Relaxed structures: Fm-3m SrS(100) on Pm-3m RbMnF3(100)

2 cells of SrS(100) on 1 of RbMnF3(100), with [010] along [011]; the film is strained by −1.4% and −1.4% in the plane and +0.7% along its normal. The learned potential PET-MAD placed the film on the substrate, for up to three pairs of terminations. DFT then relaxed up to 6 Å on each side of the interface, with the rest of the substrate held and the rest of the film rigid, and the same atoms of each slab alone.

The interface (30 F, 10 Mn, 10 Rb, 12 S and 12 Sr atoms), relaxed in r2SCAN+rVV10:
74
Lattice="5.9398 0 0 0 5.9398 0 0 0 50.4" pbc="T T F"
F 5.937 0.001 7.416
F 2.97 2.969 7.418
Rb 2.974 0.003 7.471
Rb -0.001 2.969 7.473
F 1.486 1.484 9.397
F 4.454 1.485 9.398
Mn 2.968 2.968 9.378
F 1.483 4.454 9.396
F 4.457 4.453 9.398
Mn 5.939 5.938 9.378
Rb 2.969 0.001 11.418
F 2.97 2.97 11.396
Rb 5.939 2.97 11.42
F 0 5.939 11.395
Mn 0 0 13.399
F 1.485 1.485 13.399
F 4.455 1.485 13.399
Mn 2.97 2.97 13.399
F 1.485 4.455 13.399
F 4.455 4.455 13.399
F 0 0 15.499
Rb 2.97 0 15.499
Rb 0 2.97 15.499
F 2.97 2.97 15.499
Mn 0 0 17.599
F 1.485 1.485 17.599
F 4.455 1.485 17.599
Mn 2.97 2.97 17.599
F 1.485 4.455 17.599
F 4.455 4.455 17.599
F 0 0 19.699
Rb 2.97 0 19.699
Rb 0 2.97 19.699
F 2.97 2.97 19.699
Mn 0 0 21.8
F 1.479 1.49 21.77
F 4.449 1.48 21.771
Mn 2.97 2.97 21.8
F 1.491 4.46 21.77
F 4.461 4.45 21.771
Rb 2.969 0 23.788
Rb 0 2.97 23.788
F 0 0.001 23.912
F 2.97 2.97 23.912
Mn 0 0 26.037
F 1.853 1.117 26
F 4.824 1.854 26
Mn 2.97 2.97 26.037
F 1.116 4.086 26
F 4.084 4.826 26
Sr 2.97 0 28.166
Sr 0.001 2.969 28.168
S 0 -0.001 28.455
S 2.971 2.97 28.455
S 2.97 0 31.3
S 0 2.97 31.3
Sr -0.001 0 31.37
Sr 2.97 2.97 31.37
Sr 2.969 0 34.355
S 5.939 0 34.355
S 2.969 2.97 34.355
Sr 5.939 2.97 34.355
S 2.969 0 37.389
Sr 5.939 0 37.389
Sr 2.969 2.97 37.389
S 5.939 2.97 37.389
S 0.004 0.004 40.406
Sr 2.974 0.003 40.423
Sr 0.004 2.973 40.423
S 2.974 2.974 40.406
Sr 0.003 0.002 43.379
S 2.973 0.003 43.423
S 0.003 2.973 43.423
Sr 2.973 2.971 43.379

The strained slab of Fm-3m SrS(100) alone (12 S and 12 Sr atoms), relaxed in r2SCAN+rVV10:
24
Lattice="5.9398 0 0 0 5.9398 0 0 0 28.8" pbc="T T F"
S 2.959 2.967 6.848
S 5.929 5.937 6.846
Sr 5.929 2.966 6.893
Sr 2.96 5.936 6.894
Sr 5.927 5.937 9.849
S 2.957 0 9.868
Sr 2.958 2.969 9.85
S 5.928 2.969 9.867
S 2.956 2.968 12.886
Sr 5.926 2.968 12.886
Sr 2.956 5.938 12.886
S 5.926 5.938 12.886
Sr 2.956 2.968 15.919
S 5.926 2.968 15.919
S 2.956 5.938 15.919
Sr 5.926 5.938 15.919
S 5.93 0.003 18.937
S 2.96 2.972 18.937
Sr 2.96 0.001 18.954
Sr 5.93 2.971 18.954
Sr 5.929 0 21.91
Sr 2.96 2.97 21.91
S 2.96 0.001 21.954
S 5.93 2.971 21.954

The interface (30 F, 10 Mn, 10 Rb, 12 S and 12 Sr atoms), relaxed in r2SCAN+rVV10:
74
Lattice="5.9398 0 0 0 5.9398 0 0 0 50.4" pbc="T T F"
F 4.606 1.336 7.037
F 1.64 1.644 7.038
F 4.3 4.301 7.037
F 1.327 4.615 7.036
Mn 2.978 2.962 7.147
Mn 5.931 5.936 7.146
Rb 2.966 0 9.059
F 5.935 0 9.149
Rb 0.004 2.971 9.059
F 2.972 2.969 9.151
F 1.486 1.484 11.13
F 4.451 1.486 11.131
Mn 2.969 2.968 11.145
F 1.484 4.454 11.13
F 4.456 4.455 11.131
Mn 5.937 5.938 11.145
F 0 0 13.136
Rb 2.97 0 13.136
Rb 0 2.97 13.136
F 2.97 2.97 13.136
Mn 0 0 15.236
F 1.485 1.485 15.236
F 4.455 1.485 15.236
Mn 2.97 2.97 15.236
F 1.485 4.455 15.236
F 4.455 4.455 15.236
F 0 0 17.336
Rb 2.97 0 17.336
Rb 0 2.97 17.336
F 2.97 2.97 17.336
Mn 0 0 19.436
F 1.485 1.485 19.436
F 4.455 1.485 19.436
Mn 2.97 2.97 19.436
F 1.485 4.455 19.436
F 4.455 4.455 19.436
F 0 0 21.537
Rb 2.97 -0.001 21.501
F 2.97 2.97 21.537
Rb 5.939 2.97 21.5
F 1.483 1.483 23.57
F 4.453 1.486 23.57
F 1.486 4.453 23.57
F 4.456 4.456 23.571
Mn 2.97 2.969 23.655
Mn 0 5.939 23.655
Rb 2.969 0 25.473
Rb 0 2.969 25.473
F 2.969 2.969 25.783
F 5.939 5.939 25.783
Sr 2.968 2.969 28.472
Sr 5.938 5.939 28.472
S 5.938 2.969 28.557
S 2.968 5.938 28.557
S 2.969 2.968 31.503
Sr 5.938 2.968 31.529
Sr 2.968 5.938 31.529
S 5.938 5.938 31.503
Sr 2.969 2.968 34.536
S 5.939 2.968 34.536
S 2.969 5.938 34.536
Sr 5.939 5.938 34.536
S 2.969 2.968 37.569
Sr 5.939 2.968 37.569
Sr 2.969 5.938 37.569
S 5.939 5.938 37.569
Sr 0.003 0.001 40.603
S 2.973 0.002 40.586
S 0.003 2.972 40.586
Sr 2.973 2.97 40.603
S 0.003 0.001 43.603
Sr 0.003 2.969 43.559
S 2.973 2.971 43.603
Sr 2.973 5.939 43.559
